Relaxed structures: amorphous Hf59Nb29Y12 oxide

A learned potential made each cell by melting and quenching, and DFT then relaxed it at 0 K.

A cell of the glass, with its volume free (Hf19Nb10O69Y4), relaxed in r2SCAN+rVV10:
102
Lattice="10.8091 0 0 0 10.8091 0 0 0 10.8091" pbc="T T T"
Nb 2.029 3.82 0.045
Hf 2.167 10.08 0.115
Hf 6.546 5.274 0.341
O 3.963 8.741 0.269
O 0.358 10.779 0.291
Nb 9.342 0.308 0.361
O 4.733 1.129 0.364
O 4.732 6.328 0.513
O 9.15 2.046 0.964
O 2.168 5.65 1.09
O 0.638 3.454 1.236
O 1.663 8.425 1.24
Hf 0.373 6.875 1.412
Hf 7.718 8.564 1.377
O 5.609 3.783 1.512
O 6.982 6.745 1.801
O 6.052 9.662 1.752
O 2.82 0.173 1.869
O 7.978 4.431 1.922
Hf 3.43 7.221 1.869
O 8.787 10.284 1.982
Nb 4.209 1.662 2.074
O 3.114 3.109 2.141
O 9.56 7.773 2.236
Hf 9.744 3.371 2.32
O 10.264 5.355 2.537
O 5.988 1.603 2.842
Nb 6.5 3.524 3.133
Hf 8.417 6.199 3.176
O 1.634 6.813 3.239
O 4.043 5.954 3.29
Y 1.941 4.562 3.408
O 0.535 0.549 3.477
O 3.446 8.767 3.471
Nb 2.148 10.46 3.719
O 3.94 0.725 3.906
O 8.222 2.88 3.907
O 0.14 3.2 3.925
O 7.802 8.071 3.945
Y 9.712 9.632 3.903
Y 5.976 10.168 3.895
O 6.642 5.287 3.962
O 7.955 0.106 4.341
O 1.11 9.011 4.39
O 5.12 3.389 4.599
Nb 2.516 7.536 4.925
Hf 4.93 5.561 5.129
O 9.073 6.042 5.136
O 2.498 3.046 5.166
Hf 0.676 2.008 5.392
O 2.491 5.646 5.368
O 2.132 0.485 5.53
Hf 7.895 1.622 5.528
O 4.259 7.443 5.546
O 5.942 0.981 5.685
Hf 4.03 1.809 5.744
O 6.285 8.976 5.742
O 9.801 0.987 5.956
Hf 7.849 7.697 6.049
O 9.368 9.042 5.979
O 6.527 6.009 6.421
O 0.192 3.446 6.69
Hf 9.632 4.979 6.706
O 2.024 8.404 6.713
O 4.056 10.659 6.752
O 7.988 3.621 6.963
O 4.546 4.636 6.952
O 0.491 5.982 7.168
Y 2.248 4.468 7.305
Hf 5.987 10.148 7.276
O 7.707 0.592 7.381
O 3.086 2.229 7.617
Nb 2.413 10.072 7.617
Hf 9.613 10.359 7.554
O 0.78 0.105 7.684
Nb 6.333 4.537 7.804
O 8.675 6.416 7.785
O 5.714 2.716 7.942
O 7.646 8.85 7.933
O 10.194 8.581 8.43
Hf 0.958 7.248 8.62
O 4.978 8.948 8.61
O 2.864 6.392 8.68
O 5.612 0.658 8.951
Hf 7.403 1.767 9.125
O 5.904 5.894 9.128
O 9.315 0.88 9.202
O 1.995 8.898 9.198
O 3.239 0.05 9.291
Nb 3.987 1.987 9.274
O 1.222 4.294 9.338
Nb 8.535 7.724 9.342
Hf 4.422 7.249 9.52
O 7.17 3.747 9.687
O 3.961 3.744 9.943
O 0.006 6.774 10.275
O 2.357 1.951 10.435
O 6.724 8.357 10.36
O 8.245 6.282 10.46
Hf 5.534 10.035 10.53
O 7.317 0.384 10.623
O 9.069 9.049 10.641

A cell of the glass, with its volume free (Hf19Nb9O65Y3), relaxed in r2SCAN+rVV10:
96
Lattice="10.6944 0 0 0 10.6944 0 0 0 10.6944" pbc="T T T"
Nb 8.827 3.346 0.038
O 1.69 7.481 0.4
O 9.763 8.462 0.543
Hf 5.731 2.871 0.579
Y 1.705 3.79 0.78
O 8.376 5.264 0.904
O 8.313 0.018 0.976
O 3.719 2.602 0.961
O 2.993 0.141 1.09
O 10.261 3.18 1.264
O 0.066 0.542 1.621
O 7.577 2.946 1.566
Hf 4.219 9.253 1.551
O 5.562 4.476 1.714
O 2.797 5.355 1.804
Nb 10.099 9.576 1.955
O 5.515 1.376 2.081
O 6.128 9.253 2.141
O 0.224 5.721 2.28
Nb 1.619 6.957 2.251
Hf 7.225 0.438 2.589
O 1.786 2.272 2.58
Hf 7.484 4.837 2.594
O 3.597 7.623 2.605
Nb 3.545 1.736 2.777
O 6.134 6.5 2.753
O 0.859 8.663 2.805
Hf 4.367 5.56 3.008
Hf 10.437 2.022 3.066
O 8.671 9.465 3.227
Hf 7.249 7.995 3.376
O 3.654 10.608 3.416
O 8.57 6.468 3.488
O 8.507 1.561 3.615
O 4.084 3.488 3.569
O 9.111 3.893 3.591
O 1.719 6.35 4.193
Hf 10.362 5.437 4.305
O 0.24 0.44 4.358
O 6.558 3.784 4.486
O 6.479 10.453 4.478
O 0.538 3.354 4.556
O 4.584 5.656 5.105
O 3.101 1.921 5.186
O 6.703 7.714 5.204
Y 2.449 10.446 5.249
Hf 8.17 3.053 5.287
O 10.202 7.206 5.379
Hf 4.731 3.395 5.557
O 3.308 8.277 5.675
O 8.828 5.005 5.839
O 8.493 1.039 6
Hf 1.505 7.285 5.997
Nb 1.577 3.111 6.131
Hf 10.08 10.455 6.132
O 0.815 5.169 6.247
Hf 4.999 7.327 6.213
O 0.925 9.181 6.184
O 5.889 1.765 6.314
O 8.428 9.203 6.345
Nb 6.922 10.48 6.266
Hf 8.416 6.927 6.384
O 1.062 1.182 6.634
O 3.089 3.975 6.664
O 5.64 9.249 7.172
O 8.1 3.06 7.425
O 5.526 4.015 7.393
O 6.645 6.509 7.382
O 0.576 3.231 7.835
O 1.677 6.904 8.021
O 9.484 6.805 8.075
O 7.03 0.539 8.154
Nb 6.565 2.501 8.195
Hf 0.178 5.255 8.224
O 4.317 7.147 8.19
O 10.001 10.554 8.251
Hf 0.7 1.32 8.669
O 2.465 0.089 8.776
Hf 5.58 5.489 8.845
Hf 5.65 8.66 9.237
O 4.833 2.1 9.413
O 9.389 4.608 9.444
O 7.627 8.991 9.453
Hf 8.429 0.144 9.641
O 6.655 4.052 9.738
Nb 2.748 6.729 9.662
O 9.789 1.836 9.811
O 3.845 5.223 9.865
O 1.295 5.279 9.868
O 1.904 2.171 10.021
O 6.386 6.885 10.036
Nb 3.457 0.932 10.097
O 7.371 1.904 10.058
Y 8.584 6.947 10.134
O 5.016 10.256 10.326
O 4.028 8.029 10.536

A cell of the glass, with its volume free (Hf19Nb9O68Y5), relaxed in r2SCAN+rVV10:
101
Lattice="11.0071 0 0 0 11.0071 0 0 0 11.0071" pbc="T T T"
O 7.821 9.122 0.057
Nb 1.989 0.257 0.226
Hf 4.551 9.679 0.236
O 1.877 2.175 0.428
O 8.846 1.492 0.563
Nb 0.955 8.019 0.676
O 3.562 4.335 0.795
O 3.075 8.271 0.978
O 6.779 3.629 1.051
O 6.398 10.911 1.101
O 3.693 0.241 1.28
O 1.02 10.018 1.381
Nb 6.604 5.497 1.547
O 10.587 3.27 1.632
Nb 8.481 3.049 1.697
O 10.484 7.577 1.783
O 4.569 6.398 1.858
O 8.527 5.074 2.001
Nb 7.327 9.326 2.022
O 5.257 8.963 2.055
O 7.435 7.381 2.265
O 8.979 9.932 2.386
Y 5.206 1.022 2.739
O 7.272 1.89 2.824
Hf 3.787 4.549 2.771
Hf 3.698 7.941 2.936
O 1.681 7.696 3.006
O 1.805 4.488 3.24
O 5.82 4.862 3.208
Hf 9.202 6.604 3.232
Nb 0.304 3.239 3.401
Y 0.009 9.45 3.411
O 1.143 1.676 3.493
O 9.271 2.909 3.621
O 4.144 2.806 3.673
O 6.804 10.456 3.668
O 10.609 5.406 4.164
O 3.618 6.22 4.162
O 10.094 0.253 4.419
Hf 8.299 1.008 4.373
O 7.932 5.915 4.631
Hf 1.499 6.197 4.605
O 9.534 8.132 4.554
O 1.661 10.285 4.604
O 4.216 8.96 4.653
O 4.854 0.637 4.888
Y 5.793 6.071 5.169
Hf 0.772 0.784 5.53
O 0.067 2.988 5.49
Nb 5.9 10.062 5.5
O 6.596 8.231 5.611
Y 9.162 4.322 5.712
O 1.267 7.817 5.662
Hf 4.191 2.452 5.755
O 8.228 2.278 5.944
O 5.301 4.138 6.016
O 2.273 1.992 6.118
O 2.046 5.089 6.123
Hf 2.667 9.093 6.111
O 7.593 10.816 6.088
Hf 8.556 7.861 6.387
O 10.411 0.475 7.081
O 5.486 1.653 7.109
O 8.65 6.095 7.066
O 4.978 10.017 7.125
Hf 1.34 3.653 7.153
O 1.669 10.43 7.224
O 5.631 6.333 7.434
O 3.471 7.928 7.457
Hf 8.581 1.213 7.636
O 10.504 4.604 7.575
O 3.524 3.323 7.714
O 9.969 8.624 7.677
Hf 5.283 4.469 8.074
Hf 5.299 8.172 8.137
O 7.334 4.172 8.242
O 7.404 8.409 8.161
Hf 0.129 10.158 8.459
O 9.595 2.56 8.573
Nb 5.112 1.255 8.858
Nb 9.002 4.703 8.871
O 7.148 1.408 9.091
O 1.315 3.535 9.2
O 9.06 10.591 9.157
O 3.806 5.206 9.342
Hf 8.904 8.313 9.503
O 3.352 1.247 9.565
O 5.205 2.969 9.681
O 5.64 10.565 9.713
O 9.008 6.41 9.75
O 0.506 0.468 9.955
Hf 3.101 3.285 10.047
O 4.81 7.987 10.051
O 10.973 8.678 10.146
O 2.755 9.92 10.187
Hf 7.699 0.187 10.542
Y 10.795 2.532 10.483
O 9.123 3.992 10.621
O 5.999 5.873 10.886
Hf 3.827 6.39 10.935
O 1.702 6.476 11.006

A cell of the glass, with its volume free (Hf19Nb10O69Y4), relaxed in r2SCAN+rVV10:
102
Lattice="10.8906 0 0 0 10.8906 0 0 0 10.8906" pbc="T T T"
O 0.868 10.554 0.059
Hf 9.606 4.129 0.283
O 3.319 1.159 0.384
Hf 8.563 7.586 0.368
O 3.336 9.55 0.424
O 5.052 3.844 0.487
O 6.523 6.801 0.616
Hf 4.598 8.028 0.639
O 2.526 6.987 0.74
O 10.5 8.041 0.797
O 10.144 1.107 1.217
O 8.162 2.996 1.19
O 7.256 0.525 1.379
O 8.968 5.73 1.432
Hf 6.223 2.499 1.577
O 10.605 3.632 2.079
O 7.89 8.273 2.105
Y 10.838 9.877 2.056
Nb 3.45 10.746 2.088
O 4.982 9.57 2.224
O 4.683 6.676 2.3
O 1.867 1.323 2.514
Hf 2.639 6.116 2.546
O 2.048 9.55 2.528
O 4.711 1.531 2.591
O 2.466 4.143 2.64
Hf 6.717 6.484 2.604
O 6.484 4.478 2.744
Hf 9.116 2.016 2.767
O 0.736 6.481 2.922
Hf 10.132 5.303 3.238
Y 6.979 10.006 3.197
O 9.032 0.112 3.385
Nb 1.546 2.764 3.546
O 6.99 2.085 3.595
O 8.96 3.654 4.048
O 8.491 6.326 4.003
O 3.05 7.351 4.145
O 3.575 10.775 4.079
O 6.138 7.921 4.158
O 0.082 9.442 4.214
O 10.749 1.828 4.264
Hf 7.049 3.932 4.624
Hf 4.828 1.354 4.669
O 0.372 4.299 4.731
Y 2.153 9.279 4.793
O 8.426 9.129 4.886
O 2.702 2.29 4.982
O 3.933 5.097 5.018
Nb 4.584 6.87 5.14
O 6.327 5.809 5.186
O 6.129 10.801 5.17
Hf 9.931 10.772 5.237
Nb 7.768 7.536 5.399
O 5.514 3.082 5.751
Nb 10.056 3.266 5.972
O 9.188 1.651 6.172
O 4.203 8.548 6.179
O 1.072 10.875 6.161
O 8.312 4.204 6.3
O 4.113 0.737 6.521
O 1.686 8.239 6.766
Hf 2.229 1.508 6.941
Nb 4.539 4.353 6.896
O 8.84 6.985 6.888
O 6.723 8.358 6.898
Hf 5.424 10.073 6.981
O 4.328 6.268 7.089
O 9.552 9.831 7.079
O 0.644 2.756 7.155
O 2.823 3.811 7.294
O 10.203 4.676 7.645
O 6.531 5.153 7.707
Hf 0.505 9.403 7.805
Nb 8.379 5.33 7.992
Hf 3.28 7.771 8.069
Hf 8.292 8.753 8.305
O 6.886 10.426 8.361
O 3.981 9.726 8.452
O 0.962 0.396 8.63
O 4.851 3.712 8.748
Hf 1.118 4.377 8.677
O 1.913 6.226 8.689
O 3.209 1.532 8.777
O 10.301 8.144 8.947
O 7.908 6.912 9.278
O 1.874 8.76 9.304
O 8.83 0.847 9.736
O 8.194 4.436 9.693
O 4.502 7.141 9.691
Hf 2.68 10.672 9.817
Y 5.93 5.408 9.867
O 10.847 2.893 9.955
Nb 3.916 2.726 10.218
O 2.451 3.81 10.156
O 0 5.457 10.238
Nb 10.556 1.034 10.254
Hf 0.915 7.261 10.342
O 8.355 9.332 10.288
Nb 6.955 0.025 10.392
O 5.84 1.609 10.461
O 5.839 9.526 10.695

A cell of the glass, with its volume free (Hf20Nb9O67Y3), relaxed in r2SCAN+rVV10:
99
Lattice="10.7663 0 0 0 10.7663 0 0 0 10.7663" pbc="T T T"
O 6.791 4.954 0.037
Hf 8.954 8.014 0.268
Hf 0.821 9.844 0.287
O 2.404 2.352 0.53
Hf 6.802 10.406 0.46
O 8.999 3.244 0.637
O 4.43 7.101 0.67
O 9.485 6.156 0.762
O 0.64 4.559 0.881
Hf 0.319 2.532 1.043
Hf 7.008 3.129 0.957
O 3.758 4.621 1.068
O 8.522 9.708 1.328
O 5.17 9.555 1.385
O 7.219 7.215 1.56
O 10.73 8.247 1.551
O 2.45 9.451 1.59
O 2.108 6.606 1.734
O 7.083 1.198 1.89
O 0.315 0.059 2.07
Hf 0.173 6.145 2.178
Hf 3.523 3.023 2.343
O 4.281 1.108 2.4
Nb 3.791 6.321 2.395
O 5.736 3.322 2.486
O 9.892 2.488 2.773
Y 9.057 0.444 2.882
O 1.59 2.642 2.908
Hf 3.857 9.952 2.993
O 9.186 6.271 3.243
O 4.038 7.882 3.349
Hf 0.759 9.199 3.326
Nb 7.413 6.96 3.473
O 3.548 4.831 3.594
O 0.554 4.868 3.745
O 5.981 5.805 3.707
Hf 5.928 1.565 3.781
O 0.666 7.336 4.044
O 6.857 8.572 4.205
Nb 0.229 3.021 4.277
O 2.213 10.165 4.307
O 4.271 2.583 4.488
O 9.958 9.705 4.457
O 5.139 10.492 4.474
O 7.612 0.63 4.568
Hf 5.087 4.353 4.899
O 6.777 3.169 4.957
O 10.292 1.335 5.06
O 9.459 4.112 5.135
Hf 10.277 6.107 5.174
O 8.3 6.668 5.382
O 1.555 2.727 5.805
Nb 5.878 9.218 5.861
Hf 8.89 10.722 5.995
Y 1.325 0.359 6.221
O 4.085 8.476 6.195
O 4.36 5.458 6.38
Hf 8.12 3.383 6.478
O 0.821 5.161 6.51
O 7.865 9.146 6.652
O 6.15 7.506 6.95
O 5.739 10.606 7.023
O 10.173 7.276 7.068
O 7.97 1.434 7.236
O 7.401 5.142 7.197
O 10.047 2.965 7.294
Hf 8.113 7.181 7.316
Nb 4.26 7.03 7.42
O 1.458 9.151 7.376
O 10.175 0.129 7.523
O 5.993 3.039 7.524
Nb 1.053 3.657 7.495
O 1.405 1.567 8.08
O 2.516 6.721 8.114
Nb 0.854 7.802 8.401
Hf 6.15 1.14 8.492
O 4.12 1.589 8.455
O 2.505 3.825 8.817
Nb 6.471 4.273 8.847
Hf 9.588 1.559 8.857
O 8.317 3.583 8.898
O 5.241 5.73 8.902
O 4.69 8.078 9.127
O 0.38 5.858 9.231
O 8.247 6.538 9.321
Nb 2.658 1.813 9.434
O 0.078 3.152 9.601
O 10.314 8.758 9.678
O 7.81 0.791 9.768
O 5.281 10.624 9.869
O 2.479 10.688 10.035
O 5.979 2.695 10.055
Hf 9.631 4.808 10.068
O 1.973 8.162 10.108
O 7.175 8.659 10.158
Y 2.412 5.589 10.309
Hf 6.142 6.935 10.431
O 10.657 0.853 10.496
Hf 3.843 9.22 10.558

A cell of the glass, with its volume free (Hf19Nb10O69Y4), relaxed in r2SCAN+rVV10:
102
Lattice="11.1342 0 0 0 11.1342 0 0 0 11.1342" pbc="T T T"
O 6.717 10.637 0.014
O 4.801 5.716 0.092
O 10.482 5.903 0.075
O 8.881 3.299 0.328
O 2.986 3.702 0.33
O 9.23 10.018 0.531
O 5.446 2.912 0.605
Hf 1.212 4.986 0.827
O 7.404 5.558 0.794
O 3.622 0.504 0.853
O 10.999 1.389 1.245
O 0.418 8.574 1.19
O 6.424 7.78 1.28
Hf 4.337 4.081 2.008
Y 7.582 9.626 1.994
O 8.036 1.649 2.12
O 2.795 5.436 2.085
Hf 9.839 2.796 2.151
O 8.866 7.597 2.153
O 0.527 3.768 2.365
O 0.623 6.249 2.487
Nb 4.022 0.115 2.63
O 9.033 4.816 2.661
Hf 7.427 6.316 2.727
O 5.932 11.005 2.787
Hf 10.68 7.919 2.889
O 3.1 9.72 3.043
O 4.832 2.219 3.063
O 5.676 5.141 3.088
O 2.471 1.075 3.45
O 9.467 9.694 3.567
Hf 6.79 1.695 3.723
O 3.048 3.798 3.746
Nb 1.55 5.034 3.729
O 6.762 8.06 3.783
O 9.817 2.602 4.109
O 7.484 3.516 4.32
O 0.81 8.778 4.318
O 10.296 6.646 4.596
Hf 1.935 10.497 4.573
Hf 9.346 4.656 4.652
O 7.856 0.386 4.754
O 4.095 0.15 4.941
O 0.05 0.252 4.874
Hf 3.649 2.183 4.939
O 0.33 4.203 5.034
O 7.636 5.917 4.982
O 2.055 6.342 5.025
Hf 5.924 4.516 5.212
Nb 9.326 10.526 5.225
O 5.646 2.403 5.466
Nb 6.468 7.853 5.611
Hf 11.025 2.157 5.67
O 5.066 6.416 5.67
O 1.861 2.029 5.887
Hf 0.356 7.612 5.933
O 8.05 9.176 5.965
O 5.187 9.052 6.094
O 3.831 4.037 6.211
O 2.435 9.917 6.418
O 9.181 3.892 6.573
O 10.433 9.278 6.587
O 9.512 1.088 6.671
Hf 3.277 5.956 6.75
Nb 4.19 10.539 6.951
O 6.542 4.426 7.12
O 3.781 1.341 7.218
O 9.92 6.662 7.257
O 7.341 7.269 7.336
O 1.586 7.092 7.408
O 6.071 0.042 7.512
Hf 8.166 5.429 7.637
O 0.264 2.643 7.738
Y 5.774 2.31 7.758
Hf 2.317 2.701 7.829
Hf 8.953 8.534 7.779
O 2.097 4.707 8.132
Hf 9.366 2.441 8.156
O 4.316 6.267 8.41
O 4.229 9.946 8.712
O 7.92 9.849 8.829
Y 0.313 6.036 8.891
O 7.573 2.574 8.992
O 4.114 3.298 9.003
O 9.532 4.55 9.018
O 10.304 8.182 9.405
Nb 6.137 10.284 9.354
O 2.13 1.688 9.617
O 7.662 6.071 9.6
O 5.461 1.082 9.73
O 9.836 1.362 9.786
Hf 3.517 5.12 9.755
O 5.884 8.349 9.802
O 1.904 6.103 10.407
O 0.682 10.743 10.368
Nb 0.346 1.585 10.608
Hf 3.931 1.975 10.677
O 0.443 3.496 10.696
Nb 6.214 6.867 10.823
Nb 8.921 5.029 10.855
Nb 10.714 9.364 10.892
Y 7.231 1.725 11.108
